Relaxed structures from a DFT study of an adlayer of atomic B on Pt(111)

They can include metastable forms and reference structures, such as a clean host or a free molecule. Learned potentials proposed many of the starting structures, and made any amorphous part.

A slab (BPt76), relaxed in rev-vdW-DF2 with the first 38 atoms held:
77
Lattice="12.1874 0 0 -6.0937 10.5546 0 0 0 22.5" pbc="T T F"
Pt 0 0 6
Pt 4.811 0.555 6
Pt 9.622 1.111 6
Pt 2.245 1.667 6
Pt 7.056 2.222 6
Pt -0.321 2.777 6
Pt 4.49 3.333 6
Pt 9.301 3.889 6
Pt 1.924 4.444 6
Pt 6.735 5 6
Pt -0.641 5.555 6
Pt 4.169 6.111 6
Pt -3.207 6.666 6
Pt 1.604 7.222 6
Pt 6.414 7.777 6
Pt -0.962 8.333 6
Pt 3.849 8.888 6
Pt -3.528 9.444 6
Pt 1.283 9.999 6
Pt 3.207 0.37 8.283
Pt 8.018 0.926 8.283
Pt 0.641 1.481 8.283
Pt 5.452 2.037 8.283
Pt 10.263 2.592 8.283
Pt 2.886 3.148 8.283
Pt 7.697 3.703 8.283
Pt 0.321 4.259 8.283
Pt 5.132 4.814 8.283
Pt -2.245 5.37 8.283
Pt 2.566 5.925 8.283
Pt 7.377 6.481 8.283
Pt 0 7.036 8.283
Pt 4.811 7.592 8.283
Pt -2.566 8.147 8.283
Pt 2.245 8.703 8.283
Pt -5.132 9.258 8.283
Pt -0.321 9.814 8.283
Pt 4.49 10.369 8.283
Pt 6.422 0.749 10.549
Pt 11.234 1.288 10.54
Pt 8.668 2.413 10.541
Pt 1.291 2.952 10.543
Pt 6.102 3.526 10.542
Pt -1.272 4.063 10.549
Pt 3.53 4.63 10.541
Pt 0.968 5.733 10.55
Pt 5.769 6.295 10.55
Pt 3.2 7.406 10.543
Pt 5.445 9.071 10.548
Pt 2.882 10.183 10.539
Pt 1.614 0.173 10.569
Pt 3.856 1.858 10.55
Pt 8.348 5.194 10.567
Pt -1.58 6.821 10.575
Pt -4.201 7.956 10.576
Pt 0.632 8.515 10.569
Pt -1.906 9.662 10.575
B -2.561 8.15 11.947
Pt 12.178 0.008 12.844
Pt 9.632 1.119 12.835
Pt 2.261 1.695 12.846
Pt 7.071 2.24 12.837
Pt -0.307 2.779 12.839
Pt 4.496 3.352 12.84
Pt 9.322 3.883 12.845
Pt 1.936 4.455 12.842
Pt 6.729 5.008 12.845
Pt 4.175 6.118 12.842
Pt 1.624 7.218 12.846
Pt 3.849 8.9 12.838
Pt 1.301 10.027 12.843
Pt 4.83 0.588 12.874
Pt -0.621 5.548 12.874
Pt 6.404 7.788 12.873
Pt -3.235 6.585 13.12
Pt -0.859 8.357 13.113
Pt -3.573 9.535 13.113

A slab (BPt76), relaxed in rev-vdW-DF2 with the first 38 atoms held:
77
Lattice="12.1874 0 0 -6.0937 10.5546 0 0 0 22.5" pbc="T T F"
Pt 0 0 6
Pt 4.811 0.555 6
Pt 9.622 1.111 6
Pt 2.245 1.667 6
Pt 7.056 2.222 6
Pt -0.321 2.777 6
Pt 4.49 3.333 6
Pt 9.301 3.889 6
Pt 1.924 4.444 6
Pt 6.735 5 6
Pt -0.641 5.555 6
Pt 4.169 6.111 6
Pt -3.207 6.666 6
Pt 1.604 7.222 6
Pt 6.414 7.777 6
Pt -0.962 8.333 6
Pt 3.849 8.888 6
Pt -3.528 9.444 6
Pt 1.283 9.999 6
Pt 3.207 0.37 8.283
Pt 8.018 0.926 8.283
Pt 0.641 1.481 8.283
Pt 5.452 2.037 8.283
Pt 10.263 2.592 8.283
Pt 2.886 3.148 8.283
Pt 7.697 3.703 8.283
Pt 0.321 4.259 8.283
Pt 5.132 4.814 8.283
Pt -2.245 5.37 8.283
Pt 2.566 5.925 8.283
Pt 7.377 6.481 8.283
Pt 0 7.036 8.283
Pt 4.811 7.592 8.283
Pt -2.566 8.147 8.283
Pt 2.245 8.703 8.283
Pt -5.132 9.258 8.283
Pt -0.321 9.814 8.283
Pt 4.49 10.369 8.283
Pt 1.603 0.188 10.545
Pt 6.419 0.739 10.537
Pt 3.85 1.852 10.536
Pt 6.101 3.517 10.545
Pt 3.532 4.628 10.536
Pt 5.778 6.293 10.535
Pt 3.208 7.404 10.536
Pt -4.167 7.96 10.535
Pt 0.64 8.512 10.546
Pt 5.457 9.073 10.536
Pt -1.924 9.627 10.537
Pt 2.89 10.181 10.537
Pt 11.23 1.303 10.556
Pt 8.667 2.412 10.556
Pt 1.278 2.963 10.556
Pt -1.28 4.073 10.591
Pt 8.347 5.178 10.557
Pt 0.958 5.736 10.555
Pt -1.599 6.843 10.556
Pt 4.816 0.569 12.835
Pt 9.613 1.074 12.823
Pt 2.295 1.656 12.847
Pt 7.028 2.206 12.846
Pt 4.499 3.337 12.838
Pt 1.977 4.456 12.825
Pt 6.699 5.025 12.848
Pt 4.175 6.129 12.838
Pt -3.229 6.713 12.827
Pt 1.649 7.257 12.843
Pt 6.416 7.772 12.841
Pt -0.965 8.39 12.847
Pt 3.872 8.887 12.835
Pt -3.52 9.456 12.839
Pt 1.287 10.009 12.834
Pt 6.108 10.512 12.846
Pt -0.236 2.677 12.914
Pt 9.182 3.88 12.914
Pt -0.581 5.69 12.914
B -1.27 4.085 13.841

A slab (BPt76), relaxed in rev-vdW-DF2 with the first 38 atoms held:
77
Lattice="12.1874 0 0 -6.0937 10.5546 0 0 0 22.5" pbc="T T F"
Pt 0 0 6
Pt 4.811 0.555 6
Pt 9.622 1.111 6
Pt 2.245 1.667 6
Pt 7.056 2.222 6
Pt -0.321 2.777 6
Pt 4.49 3.333 6
Pt 9.301 3.889 6
Pt 1.924 4.444 6
Pt 6.735 5 6
Pt -0.641 5.555 6
Pt 4.169 6.111 6
Pt -3.207 6.666 6
Pt 1.604 7.222 6
Pt 6.414 7.777 6
Pt -0.962 8.333 6
Pt 3.849 8.888 6
Pt -3.528 9.444 6
Pt 1.283 9.999 6
Pt 3.207 0.37 8.283
Pt 8.018 0.926 8.283
Pt 0.641 1.481 8.283
Pt 5.452 2.037 8.283
Pt 10.263 2.592 8.283
Pt 2.886 3.148 8.283
Pt 7.697 3.703 8.283
Pt 0.321 4.259 8.283
Pt 5.132 4.814 8.283
Pt -2.245 5.37 8.283
Pt 2.566 5.925 8.283
Pt 7.377 6.481 8.283
Pt 0 7.036 8.283
Pt 4.811 7.592 8.283
Pt -2.566 8.147 8.283
Pt 2.245 8.703 8.283
Pt -5.132 9.258 8.283
Pt -0.321 9.814 8.283
Pt 4.49 10.369 8.283
Pt 1.61 0.181 10.533
Pt 6.414 0.729 10.541
Pt 11.227 1.297 10.534
Pt 3.851 1.846 10.537
Pt 8.663 2.407 10.537
Pt 1.284 2.965 10.54
Pt 6.094 3.516 10.534
Pt 3.525 4.631 10.539
Pt 8.348 5.185 10.54
Pt 5.773 6.295 10.536
Pt -4.16 7.959 10.54
Pt 5.45 9.068 10.533
Pt 2.883 10.177 10.54
Pt -1.273 4.087 10.557
Pt 0.956 5.75 10.591
Pt -1.585 6.85 10.59
Pt 3.194 7.402 10.556
Pt 0.637 8.5 10.59
Pt -1.913 9.612 10.556
Pt 0.008 -0.001 12.829
Pt 4.806 0.605 12.843
Pt 9.63 1.113 12.832
Pt 2.249 1.666 12.838
Pt 7.048 2.234 12.833
Pt -0.311 2.737 12.837
Pt 4.502 3.346 12.836
Pt 9.277 3.865 12.839
Pt 1.961 4.407 12.833
Pt 6.742 4.993 12.831
Pt 4.218 6.1 12.841
Pt -3.246 6.665 12.832
Pt 6.421 7.786 12.834
Pt 3.89 8.912 12.84
Pt -3.563 9.469 12.843
Pt 1.305 10.046 12.831
Pt -0.695 5.415 12.959
Pt 1.763 7.242 12.955
Pt -1.051 8.464 12.957
B 0.004 7.044 13.825

A slab (B3Pt76), relaxed in rev-vdW-DF2 with the first 38 atoms held:
79
Lattice="12.1874 0 0 -6.0937 10.5546 0 0 0 22.5" pbc="T T F"
Pt 0 0 6
Pt 4.811 0.555 6
Pt 9.622 1.111 6
Pt 2.245 1.667 6
Pt 7.056 2.222 6
Pt -0.321 2.777 6
Pt 4.49 3.333 6
Pt 9.301 3.889 6
Pt 1.924 4.444 6
Pt 6.735 5 6
Pt -0.641 5.555 6
Pt 4.169 6.111 6
Pt -3.207 6.666 6
Pt 1.604 7.222 6
Pt 6.414 7.777 6
Pt -0.962 8.333 6
Pt 3.849 8.888 6
Pt -3.528 9.444 6
Pt 1.283 9.999 6
Pt 3.207 0.37 8.283
Pt 8.018 0.926 8.283
Pt 0.641 1.481 8.283
Pt 5.452 2.037 8.283
Pt 10.263 2.592 8.283
Pt 2.886 3.148 8.283
Pt 7.697 3.703 8.283
Pt 0.321 4.259 8.283
Pt 5.132 4.814 8.283
Pt -2.245 5.37 8.283
Pt 2.566 5.925 8.283
Pt 7.377 6.481 8.283
Pt 0 7.036 8.283
Pt 4.811 7.592 8.283
Pt -2.566 8.147 8.283
Pt 2.245 8.703 8.283
Pt -5.132 9.258 8.283
Pt -0.321 9.814 8.283
Pt 4.49 10.369 8.283
Pt 11.21 1.283 10.545
Pt 8.651 2.417 10.55
Pt 5.439 9.075 10.55
Pt 1.601 0.177 10.592
Pt 6.428 0.759 10.601
Pt 3.879 1.811 10.595
Pt 1.248 2.942 10.567
Pt 6.095 3.525 10.573
Pt -1.284 4.069 10.556
Pt 3.55 4.658 10.563
Pt 8.342 5.201 10.57
Pt 0.972 5.723 10.587
Pt 5.774 6.308 10.555
Pt -1.579 6.822 10.588
Pt 3.199 7.41 10.556
Pt -4.19 7.959 10.597
Pt 0.651 8.495 10.599
Pt -1.939 9.637 10.601
Pt 2.863 10.184 10.567
B 2.891 3.157 11.923
B -2.527 8.092 12.005
B -0.312 9.8 12.018
Pt 9.621 1.123 12.846
Pt 3.843 8.893 12.85
Pt 12.165 0 12.854
Pt 7.072 2.231 12.889
Pt -0.347 2.779 12.87
Pt 9.298 3.886 12.853
Pt 6.716 5.02 12.854
Pt -0.663 5.548 12.896
Pt 4.163 6.134 12.875
Pt 1.607 7.233 12.895
Pt 6.391 7.779 12.881
Pt 2.183 1.611 13.121
Pt 4.576 3.356 13.11
Pt 1.863 4.519 13.097
Pt 4.784 0.6 13.241
Pt -3.259 6.576 13.182
Pt -3.598 9.465 13.167
Pt 1.377 10.026 13.175
Pt -0.936 8.291 13.392

A slab (B3Pt76), relaxed in rev-vdW-DF2 with the first 38 atoms held:
79
Lattice="12.1874 0 0 -6.0937 10.5546 0 0 0 22.5" pbc="T T F"
Pt 0 0 6
Pt 4.811 0.555 6
Pt 9.622 1.111 6
Pt 2.245 1.667 6
Pt 7.056 2.222 6
Pt -0.321 2.777 6
Pt 4.49 3.333 6
Pt 9.301 3.889 6
Pt 1.924 4.444 6
Pt 6.735 5 6
Pt -0.641 5.555 6
Pt 4.169 6.111 6
Pt -3.207 6.666 6
Pt 1.604 7.222 6
Pt 6.414 7.777 6
Pt -0.962 8.333 6
Pt 3.849 8.888 6
Pt -3.528 9.444 6
Pt 1.283 9.999 6
Pt 3.207 0.37 8.283
Pt 8.018 0.926 8.283
Pt 0.641 1.481 8.283
Pt 5.452 2.037 8.283
Pt 10.263 2.592 8.283
Pt 2.886 3.148 8.283
Pt 7.697 3.703 8.283
Pt 0.321 4.259 8.283
Pt 5.132 4.814 8.283
Pt -2.245 5.37 8.283
Pt 2.566 5.925 8.283
Pt 7.377 6.481 8.283
Pt 0 7.036 8.283
Pt 4.811 7.592 8.283
Pt -2.566 8.147 8.283
Pt 2.245 8.703 8.283
Pt -5.132 9.258 8.283
Pt -0.321 9.814 8.283
Pt 4.49 10.369 8.283
Pt 3.198 7.422 10.548
Pt 1.612 0.173 10.606
Pt 6.408 0.747 10.564
Pt 11.243 1.251 10.575
Pt 3.856 1.835 10.577
Pt 8.619 2.406 10.577
Pt 1.227 2.946 10.595
Pt 6.073 3.525 10.576
Pt -1.274 4.094 10.585
Pt 3.531 4.67 10.566
Pt 8.336 5.181 10.594
Pt 0.969 5.733 10.586
Pt 5.768 6.297 10.556
Pt -1.574 6.818 10.572
Pt -4.202 7.95 10.573
Pt 0.635 8.518 10.566
Pt 5.447 9.068 10.562
Pt -1.904 9.656 10.572
Pt 2.877 10.195 10.565
B 10.291 2.573 11.939
B 2.877 3.171 11.932
B -2.541 8.143 11.924
Pt 4.793 0.56 12.912
Pt 7.023 2.216 12.885
Pt 6.692 5.021 12.866
Pt -0.681 5.567 12.925
Pt 4.146 6.133 12.878
Pt 1.597 7.237 12.858
Pt 6.368 7.783 12.882
Pt 3.819 8.889 12.857
Pt 1.253 10.016 12.859
Pt 6.047 10.551 12.904
Pt 9.561 1.033 13.125
Pt 2.179 1.619 13.132
Pt 4.543 3.357 13.134
Pt 9.215 3.928 13.12
Pt 1.848 4.534 13.116
Pt -3.284 6.622 13.126
Pt -0.896 8.351 13.144
Pt -3.612 9.488 13.108
Pt -0.307 2.799 13.234

A slab (B3Pt76), relaxed in rev-vdW-DF2 with the first 38 atoms held:
79
Lattice="12.1874 0 0 -6.0937 10.5546 0 0 0 22.5" pbc="T T F"
Pt 0 0 6
Pt 4.811 0.555 6
Pt 9.622 1.111 6
Pt 2.245 1.667 6
Pt 7.056 2.222 6
Pt -0.321 2.777 6
Pt 4.49 3.333 6
Pt 9.301 3.889 6
Pt 1.924 4.444 6
Pt 6.735 5 6
Pt -0.641 5.555 6
Pt 4.169 6.111 6
Pt -3.207 6.666 6
Pt 1.604 7.222 6
Pt 6.414 7.777 6
Pt -0.962 8.333 6
Pt 3.849 8.888 6
Pt -3.528 9.444 6
Pt 1.283 9.999 6
Pt 3.207 0.37 8.283
Pt 8.018 0.926 8.283
Pt 0.641 1.481 8.283
Pt 5.452 2.037 8.283
Pt 10.263 2.592 8.283
Pt 2.886 3.148 8.283
Pt 7.697 3.703 8.283
Pt 0.321 4.259 8.283
Pt 5.132 4.814 8.283
Pt -2.245 5.37 8.283
Pt 2.566 5.925 8.283
Pt 7.377 6.481 8.283
Pt 0 7.036 8.283
Pt 4.811 7.592 8.283
Pt -2.566 8.147 8.283
Pt 2.245 8.703 8.283
Pt -5.132 9.258 8.283
Pt -0.321 9.814 8.283
Pt 4.49 10.369 8.283
Pt 8.346 5.196 10.532
Pt 5.783 6.304 10.541
Pt 1.599 0.19 10.585
Pt 6.442 0.777 10.584
Pt 11.218 1.294 10.586
Pt 3.881 1.806 10.599
Pt 8.667 2.415 10.563
Pt 1.253 2.944 10.574
Pt 6.094 3.524 10.572
Pt -1.275 4.079 10.56
Pt 3.551 4.652 10.569
Pt 0.978 5.724 10.576
Pt -1.585 6.862 10.562
Pt 3.217 7.407 10.551
Pt -4.169 7.969 10.551
Pt 0.669 8.493 10.577
Pt 5.452 9.085 10.556
Pt -1.952 9.618 10.576
Pt 2.881 10.191 10.577
B 2.884 3.149 11.939
B -0.329 9.84 11.94
Pt 9.289 3.942 12.825
Pt 6.75 5.013 12.848
Pt -3.191 6.679 12.85
Pt 3.846 8.86 12.837
Pt 9.543 1.117 12.914
Pt 7.057 2.25 12.905
Pt -0.259 2.926 12.937
Pt -0.637 5.613 12.865
Pt 4.213 6.133 12.875
Pt 1.629 7.251 12.879
Pt 6.441 7.736 12.851
Pt -3.477 9.42 12.895
Pt -6.018 10.446 12.915
Pt 2.266 1.587 13.144
Pt 4.581 3.368 13.124
Pt 1.929 4.564 13.122
Pt 4.815 0.602 13.234
Pt -0.98 8.284 13.151
Pt 1.344 9.998 13.162
B 11.273 1.315 13.867

A slab (B3Pt76), relaxed in rev-vdW-DF2 with the first 38 atoms held:
79
Lattice="12.1874 0 0 -6.0937 10.5546 0 0 0 22.5" pbc="T T F"
Pt 0 0 6
Pt 4.811 0.555 6
Pt 9.622 1.111 6
Pt 2.245 1.667 6
Pt 7.056 2.222 6
Pt -0.321 2.777 6
Pt 4.49 3.333 6
Pt 9.301 3.889 6
Pt 1.924 4.444 6
Pt 6.735 5 6
Pt -0.641 5.555 6
Pt 4.169 6.111 6
Pt -3.207 6.666 6
Pt 1.604 7.222 6
Pt 6.414 7.777 6
Pt -0.962 8.333 6
Pt 3.849 8.888 6
Pt -3.528 9.444 6
Pt 1.283 9.999 6
Pt 3.207 0.37 8.283
Pt 8.018 0.926 8.283
Pt 0.641 1.481 8.283
Pt 5.452 2.037 8.283
Pt 10.263 2.592 8.283
Pt 2.886 3.148 8.283
Pt 7.697 3.703 8.283
Pt 0.321 4.259 8.283
Pt 5.132 4.814 8.283
Pt -2.245 5.37 8.283
Pt 2.566 5.925 8.283
Pt 7.377 6.481 8.283
Pt 0 7.036 8.283
Pt 4.811 7.592 8.283
Pt -2.566 8.147 8.283
Pt 2.245 8.703 8.283
Pt -5.132 9.258 8.283
Pt -0.321 9.814 8.283
Pt 4.49 10.369 8.283
Pt 11.217 1.285 10.545
Pt 3.204 7.411 10.539
Pt 5.45 9.077 10.542
Pt 2.876 10.182 10.533
Pt 1.617 0.184 10.589
Pt 6.431 0.755 10.572
Pt 3.883 1.833 10.579
Pt 8.645 2.416 10.588
Pt 1.245 2.946 10.563
Pt 6.106 3.526 10.608
Pt -1.304 4.05 10.572
Pt 3.551 4.665 10.57
Pt 8.331 5.173 10.608
Pt 0.97 5.71 10.567
Pt 5.78 6.293 10.567
Pt -1.574 6.8 10.564
Pt -4.195 7.953 10.573
Pt 0.633 8.504 10.562
Pt -1.894 9.655 10.567
B 2.874 3.159 11.921
B -2.522 8.141 11.92
Pt 9.649 1.054 12.834
Pt 1.612 7.208 12.847
Pt 3.832 8.891 12.843
Pt 1.293 9.956 12.85
Pt 12.176 0.005 12.862
Pt 4.795 0.508 12.909
Pt -0.288 2.745 12.88
Pt -0.615 5.54 12.883
Pt 4.124 6.157 12.887
Pt 6.372 7.832 12.876
Pt 7.014 2.066 12.974
Pt 9.443 3.867 12.968
Pt 6.617 5.152 12.958
Pt 2.213 1.603 13.137
Pt 4.542 3.334 13.117
Pt 1.886 4.511 13.139
Pt -3.227 6.604 13.097
Pt -0.871 8.316 13.146
Pt -3.597 9.473 13.113
B 7.667 3.727 13.825

A slab (B6Pt76), relaxed in rev-vdW-DF2 with the first 38 atoms held:
82
Lattice="12.1874 0 0 -6.0937 10.5546 0 0 0 22.5" pbc="T T F"
Pt 0 0 6
Pt 4.811 0.555 6
Pt 9.622 1.111 6
Pt 2.245 1.667 6
Pt 7.056 2.222 6
Pt -0.321 2.777 6
Pt 4.49 3.333 6
Pt 9.301 3.889 6
Pt 1.924 4.444 6
Pt 6.735 5 6
Pt -0.641 5.555 6
Pt 4.169 6.111 6
Pt -3.207 6.666 6
Pt 1.604 7.222 6
Pt 6.414 7.777 6
Pt -0.962 8.333 6
Pt 3.849 8.888 6
Pt -3.528 9.444 6
Pt 1.283 9.999 6
Pt 3.207 0.37 8.283
Pt 8.018 0.926 8.283
Pt 0.641 1.481 8.283
Pt 5.452 2.037 8.283
Pt 10.263 2.592 8.283
Pt 2.886 3.148 8.283
Pt 7.697 3.703 8.283
Pt 0.321 4.259 8.283
Pt 5.132 4.814 8.283
Pt -2.245 5.37 8.283
Pt 2.566 5.925 8.283
Pt 7.377 6.481 8.283
Pt 0 7.036 8.283
Pt 4.811 7.592 8.283
Pt -2.566 8.147 8.283
Pt 2.245 8.703 8.283
Pt -5.132 9.258 8.283
Pt -0.321 9.814 8.283
Pt 4.49 10.369 8.283
Pt 1.573 0.183 10.534
Pt 3.853 1.781 10.538
Pt 1.29 2.961 10.543
Pt 3.589 4.59 10.534
Pt 1.063 5.76 10.546
Pt 6.416 0.714 10.583
Pt 11.191 1.343 10.578
Pt 8.639 2.423 10.632
Pt 6.118 3.477 10.611
Pt -1.24 4.158 10.606
Pt 8.4 5.159 10.634
Pt 5.813 6.259 10.607
Pt -1.545 6.879 10.605
Pt 3.297 7.419 10.55
Pt -4.156 7.963 10.604
Pt 5.457 9.096 10.581
Pt -1.936 9.6 10.611
Pt 2.887 10.22 10.563
Pt 0.711 8.47 10.65
B 10.269 2.695 12.002
B -0.334 9.765 12.004
B 7.464 6.464 12.063
Pt 2.209 1.634 12.839
Pt 4.459 3.003 12.841
Pt 2.107 4.375 12.831
Pt -0.1 0.283 12.869
Pt -0.255 5.659 12.867
Pt 3.908 9.347 12.914
Pt -3.876 9.507 12.923
Pt 6.823 1.964 12.995
Pt 4.458 5.649 12.964
Pt 2.117 7.196 12.968
Pt -0.124 2.938 13.129
Pt -2.912 6.856 13.122
Pt 6.229 7.832 13.095
Pt 6.946 4.734 13.162
Pt 1.432 10.013 13.162
Pt 4.621 0.242 13.393
Pt 9.728 4.25 13.435
Pt 9.522 1.457 13.482
B 4.137 7.493 13.549
Pt -0.421 8.172 13.478
B -2.279 8.778 13.79
B 8.161 3.123 13.851

A slab (B6Pt76), relaxed in rev-vdW-DF2 with the first 38 atoms held:
82
Lattice="12.1874 0 0 -6.0937 10.5546 0 0 0 22.5" pbc="T T F"
Pt 0 0 6
Pt 4.811 0.555 6
Pt 9.622 1.111 6
Pt 2.245 1.667 6
Pt 7.056 2.222 6
Pt -0.321 2.777 6
Pt 4.49 3.333 6
Pt 9.301 3.889 6
Pt 1.924 4.444 6
Pt 6.735 5 6
Pt -0.641 5.555 6
Pt 4.169 6.111 6
Pt -3.207 6.666 6
Pt 1.604 7.222 6
Pt 6.414 7.777 6
Pt -0.962 8.333 6
Pt 3.849 8.888 6
Pt -3.528 9.444 6
Pt 1.283 9.999 6
Pt 3.207 0.37 8.283
Pt 8.018 0.926 8.283
Pt 0.641 1.481 8.283
Pt 5.452 2.037 8.283
Pt 10.263 2.592 8.283
Pt 2.886 3.148 8.283
Pt 7.697 3.703 8.283
Pt 0.321 4.259 8.283
Pt 5.132 4.814 8.283
Pt -2.245 5.37 8.283
Pt 2.566 5.925 8.283
Pt 7.377 6.481 8.283
Pt 0 7.036 8.283
Pt 4.811 7.592 8.283
Pt -2.566 8.147 8.283
Pt 2.245 8.703 8.283
Pt -5.132 9.258 8.283
Pt -0.321 9.814 8.283
Pt 4.49 10.369 8.283
Pt 3.213 7.414 10.539
Pt 5.468 9.071 10.547
Pt 1.622 0.17 10.61
Pt 6.421 0.766 10.595
Pt 11.27 1.281 10.62
Pt 3.865 1.824 10.618
Pt 8.628 2.411 10.586
Pt 1.264 2.944 10.588
Pt 6.1 3.514 10.609
Pt -1.264 4.053 10.636
Pt 3.549 4.656 10.566
Pt 8.347 5.182 10.591
Pt 0.983 5.724 10.584
Pt 5.797 6.282 10.564
Pt -1.577 6.827 10.561
Pt -4.164 7.957 10.602
Pt 0.649 8.517 10.605
Pt -1.918 9.659 10.606
Pt 2.868 10.191 10.573
B 2.839 3.233 11.953
B -2.47 8.109 11.996
B -0.306 9.857 12.047
B -1.303 2.627 12.204
Pt 3.855 8.857 12.835
Pt 9.659 1.052 12.893
Pt -0.607 5.718 12.877
Pt 4.144 6.11 12.864
Pt 1.641 7.235 12.884
Pt 6.4 7.726 12.885
Pt 6.094 10.403 12.939
Pt 7.016 2.006 13.022
Pt 9.356 3.98 13.007
Pt 6.637 5.067 12.958
Pt 4.543 3.276 13.12
Pt 2.32 1.543 13.157
Pt 1.888 4.546 13.214
Pt -3.246 6.64 13.208
Pt -3.545 9.393 13.229
Pt 1.375 9.906 13.262
Pt 4.822 0.502 13.436
Pt -0.933 8.326 13.458
Pt -0.341 3.212 13.903
B 7.609 3.628 13.917
B 0.482 1.443 13.983

A slab (B6Pt76), relaxed in rev-vdW-DF2 with the first 38 atoms held:
82
Lattice="12.1874 0 0 -6.0937 10.5546 0 0 0 22.5" pbc="T T F"
Pt 0 0 6
Pt 4.811 0.555 6
Pt 9.622 1.111 6
Pt 2.245 1.667 6
Pt 7.056 2.222 6
Pt -0.321 2.777 6
Pt 4.49 3.333 6
Pt 9.301 3.889 6
Pt 1.924 4.444 6
Pt 6.735 5 6
Pt -0.641 5.555 6
Pt 4.169 6.111 6
Pt -3.207 6.666 6
Pt 1.604 7.222 6
Pt 6.414 7.777 6
Pt -0.962 8.333 6
Pt 3.849 8.888 6
Pt -3.528 9.444 6
Pt 1.283 9.999 6
Pt 3.207 0.37 8.283
Pt 8.018 0.926 8.283
Pt 0.641 1.481 8.283
Pt 5.452 2.037 8.283
Pt 10.263 2.592 8.283
Pt 2.886 3.148 8.283
Pt 7.697 3.703 8.283
Pt 0.321 4.259 8.283
Pt 5.132 4.814 8.283
Pt -2.245 5.37 8.283
Pt 2.566 5.925 8.283
Pt 7.377 6.481 8.283
Pt 0 7.036 8.283
Pt 4.811 7.592 8.283
Pt -2.566 8.147 8.283
Pt 2.245 8.703 8.283
Pt -5.132 9.258 8.283
Pt -0.321 9.814 8.283
Pt 4.49 10.369 8.283
Pt 6.409 0.748 10.521
Pt 5.997 3.503 10.515
Pt 1.007 5.748 10.55
Pt 5.707 6.25 10.516
Pt 0.687 8.53 10.514
Pt -1.922 9.585 10.507
Pt 1.585 0.121 10.585
Pt 11.265 1.268 10.639
Pt 3.817 1.811 10.587
Pt 3.47 4.609 10.641
Pt 8.306 5.082 10.621
Pt -1.573 6.796 10.569
Pt 3.244 7.41 10.629
Pt -4.214 7.872 10.607
Pt 5.425 9.06 10.559
Pt 2.907 10.221 10.564
Pt 8.701 2.397 10.696
Pt 1.236 2.947 10.654
Pt -1.235 4.074 10.66
B 2.818 3.147 12.048
B 10.38 2.531 12.101
B 8.183 3.96 12.458
Pt 4.805 0.454 12.843
Pt 6.843 2.317 12.813
B 7.449 7.712 12.771
Pt -0.835 8.339 12.792
Pt 6.398 4.955 12.903
Pt -0.308 5.676 12.909
Pt -3.127 6.44 12.872
Pt 5.48 7.438 12.902
Pt 1.732 7.578 12.894
Pt -3.303 9.186 12.887
Pt 1.203 10.19 12.859
Pt 3.718 9.329 13.029
Pt 6.361 9.965 13.028
Pt 2.268 1.256 13.057
Pt 3.638 5.622 13.162
Pt 4.356 3.057 13.411
Pt -0.294 2.041 13.502
Pt -2.263 4.008 13.543
Pt 9.229 1.405 13.567
Pt 1.654 3.78 13.724
B 1.616 5.771 13.687
B 10.868 0.283 13.93

A slab (B6Pt76), relaxed in rev-vdW-DF2 with the first 38 atoms held:
82
Lattice="12.1874 0 0 -6.0937 10.5546 0 0 0 22.5" pbc="T T F"
Pt 0 0 6
Pt 4.811 0.555 6
Pt 9.622 1.111 6
Pt 2.245 1.667 6
Pt 7.056 2.222 6
Pt -0.321 2.777 6
Pt 4.49 3.333 6
Pt 9.301 3.889 6
Pt 1.924 4.444 6
Pt 6.735 5 6
Pt -0.641 5.555 6
Pt 4.169 6.111 6
Pt -3.207 6.666 6
Pt 1.604 7.222 6
Pt 6.414 7.777 6
Pt -0.962 8.333 6
Pt 3.849 8.888 6
Pt -3.528 9.444 6
Pt 1.283 9.999 6
Pt 3.207 0.37 8.283
Pt 8.018 0.926 8.283
Pt 0.641 1.481 8.283
Pt 5.452 2.037 8.283
Pt 10.263 2.592 8.283
Pt 2.886 3.148 8.283
Pt 7.697 3.703 8.283
Pt 0.321 4.259 8.283
Pt 5.132 4.814 8.283
Pt -2.245 5.37 8.283
Pt 2.566 5.925 8.283
Pt 7.377 6.481 8.283
Pt 0 7.036 8.283
Pt 4.811 7.592 8.283
Pt -2.566 8.147 8.283
Pt 2.245 8.703 8.283
Pt -5.132 9.258 8.283
Pt -0.321 9.814 8.283
Pt 4.49 10.369 8.283
Pt 11.275 1.273 10.536
Pt 3.852 1.784 10.549
Pt 8.671 2.374 10.522
Pt -1.277 4.041 10.52
Pt 2.929 10.142 10.538
Pt 1.653 0.131 10.581
Pt 6.421 0.704 10.593
Pt 1.32 2.915 10.574
Pt 6.098 3.472 10.565
Pt 3.546 4.559 10.622
Pt 8.348 5.147 10.605
Pt -1.624 6.847 10.554
Pt 3.273 7.374 10.573
Pt -4.17 7.897 10.592
Pt 0.677 8.429 10.63
Pt 5.537 9.049 10.566
Pt 1.013 5.678 10.656
Pt 5.734 6.253 10.653
Pt -1.93 9.593 10.655
B -0.296 9.826 12.022
B 7.359 6.468 12.05
Pt 9.711 1.137 12.815
B 1.16 5.279 12.762
Pt -0.865 5.538 12.805
Pt 4.123 9.062 12.83
Pt 0.125 0.154 12.917
Pt 7.245 2.045 12.894
Pt 4.744 2.812 12.875
Pt -0.438 2.889 12.898
Pt 9.249 3.809 12.899
Pt 2.854 0.898 13.022
Pt 1.925 7.186 12.975
Pt 1.579 9.906 13.017
Pt 2.189 3.597 13.137
Pt 6.695 4.642 13.11
Pt -1.057 8.162 13.143
Pt -4.038 8.914 13.077
Pt 4.132 5.398 13.177
B 1.139 1.832 13.546
Pt -3.379 6.369 13.51
Pt 6.087 7.299 13.573
B 3.905 7.288 13.665
Pt 5.328 0.31 13.8
B -2.359 9.606 13.864
